Relaxed point defects in Zr8ON2 (C2/m)

Each is one defect in a periodic cell, named by the atoms that it adds and removes. Nearby atoms may have rearranged, and its site needn't be the most stable one. Unless it was free, the lattice is the bulk crystal's, which may come from another functional.

One Zr vacancy (N12O6Zr47), relaxed in r2SCAN:
65
Lattice="0.2162 0 -9.7572 -5.143 -11.5314 0 -20.5721 -23.0629 0.0001" pbc="T T T"
O -20.336 -23.063 -9.73
Zr -21.494 -26.883 -8.551
Zr -14.163 -20.859 -8.586
Zr -14.149 -17.568 -8.601
Zr -9.02 -13.736 -8.586
Zr -6.065 -7.712 -8.551
Zr -3.863 -5.494 -8.601
Zr -24.439 -32.953 -8.486
Zr -22.186 -30.765 -8.46
N -19.21 -26.902 -8.491
Zr -19.296 -24.704 -8.486
Zr -16.333 -23.063 -8.506
Zr -11.899 -15.36 -8.46
N -8.93 -11.531 -8.488
Zr -6.753 -11.531 -8.485
N -3.781 -7.692 -8.491
Zr -13.519 -19.24 -6.17
Zr -3.233 -3.823 -6.17
Zr -19.335 -26.978 -6.078
N -21.639 -26.902 -6.142
N -16.422 -23.063 -6.13
Zr -8.97 -11.531 -6.08
Zr -6.027 -9.919 -6.08
N -6.21 -7.692 -6.142
Zr -3.906 -7.616 -6.078
Zr -0.884 -1.613 -6.08
Zr -21.537 -29.118 -6.049
Zr -16.484 -20.942 -6.041
Zr -11.251 -17.008 -6.049
Zr -11.34 -13.652 -6.041
O -15.353 -19.251 -4.882
O -10.21 -15.343 -4.882
O -20.459 -23.063 -4.84
Zr -24.517 -32.963 -3.799
Zr -19.374 -24.695 -3.799
Zr -21.61 -26.874 -3.681
Zr -16.424 -23.063 -3.664
Zr -14.277 -20.864 -3.715
Zr -14.283 -17.581 -3.699
Zr -9.134 -13.731 -3.715
Zr -6.181 -7.72 -3.681
Zr -3.997 -5.482 -3.699
Zr -22.309 -30.752 -3.587
N -19.335 -26.908 -3.612
Zr -12.022 -15.374 -3.587
N -9.014 -11.531 -3.615
Zr -6.839 -11.531 -3.586
N -3.906 -7.686 -3.612
N -21.715 -26.898 -1.273
Zr -18.743 -23.063 -1.292
Zr -13.603 -19.251 -1.293
N -6.286 -7.697 -1.273
Zr -3.317 -3.812 -1.294
Zr -21.641 -29.099 -1.17
Zr -19.418 -26.881 -1.203
N -16.561 -23.063 -1.25
Zr -16.489 -20.866 -1.161
Zr -11.355 -17.027 -1.17
Zr -11.346 -13.729 -1.161
Zr -9.117 -11.531 -1.202
Zr -6.159 -9.897 -1.173
Zr -3.989 -7.714 -1.203
Zr -1.015 -1.635 -1.173
O -15.429 -19.215 -0.001
O -10.286 -15.38 -0.001

One N vacancy (N11O6Zr48), relaxed in r2SCAN:
65
Lattice="0.2162 0 -9.7572 -5.143 -11.5314 0 -20.5721 -23.0629 0.0001" pbc="T T T"
Zr -16.37 -23.063 -8.656
Zr -24.434 -32.951 -8.579
Zr -21.508 -26.909 -8.551
Zr -19.291 -24.706 -8.579
Zr -14.163 -20.871 -8.583
Zr -14.141 -17.572 -8.592
Zr -9.02 -13.723 -8.583
Zr -6.079 -7.685 -8.551
Zr -3.855 -5.491 -8.592
Zr -22.174 -30.768 -8.457
N -19.207 -26.902 -8.487
Zr -11.888 -15.357 -8.458
N -8.926 -11.531 -8.505
Zr -6.754 -11.531 -8.468
N -3.778 -7.692 -8.487
Zr -18.629 -23.063 -6.196
Zr -13.5 -19.212 -6.171
Zr -3.214 -3.851 -6.171
Zr -21.525 -29.11 -6.053
N -21.611 -26.906 -6.148
Zr -19.309 -26.92 -6.083
Zr -11.239 -17.016 -6.053
Zr -9.002 -11.531 -6.089
N -6.182 -7.688 -6.148
Zr -3.88 -7.675 -6.083
Zr -16.408 -20.869 -6.033
Zr -11.265 -13.725 -6.033
Zr -6.088 -9.889 -6.049
Zr -0.945 -1.642 -6.049
O -20.445 -23.063 -4.882
O -15.327 -19.234 -4.884
O -10.184 -15.36 -4.884
Zr -24.523 -32.949 -3.717
Zr -21.61 -26.905 -3.676
Zr -19.38 -24.708 -3.717
Zr -14.274 -20.877 -3.721
Zr -14.265 -17.58 -3.713
Zr -9.131 -13.717 -3.721
Zr -6.181 -7.689 -3.676
Zr -3.979 -5.483 -3.713
Zr -22.287 -30.727 -3.587
N -19.317 -26.912 -3.611
Zr -16.477 -23.063 -3.587
Zr -12.001 -15.399 -3.587
N -9.016 -11.531 -3.594
Zr -6.848 -11.531 -3.587
N -3.888 -7.682 -3.611
N -21.72 -26.9 -1.268
Zr -18.759 -23.063 -1.291
N -16.575 -23.063 -1.265
Zr -13.607 -19.229 -1.295
N -6.29 -7.694 -1.269
Zr -3.321 -3.834 -1.295
Zr -21.635 -29.102 -1.16
Zr -19.418 -26.908 -1.206
Zr -16.486 -20.856 -1.176
Zr -11.349 -17.024 -1.16
Zr -11.343 -13.738 -1.176
Zr -9.118 -11.531 -1.202
Zr -6.196 -9.885 -1.169
Zr -3.988 -7.686 -1.206
Zr -1.053 -1.646 -1.169
O -15.426 -19.212 -0.001
O -10.283 -15.382 -0.001
O -5.146 -11.531 0
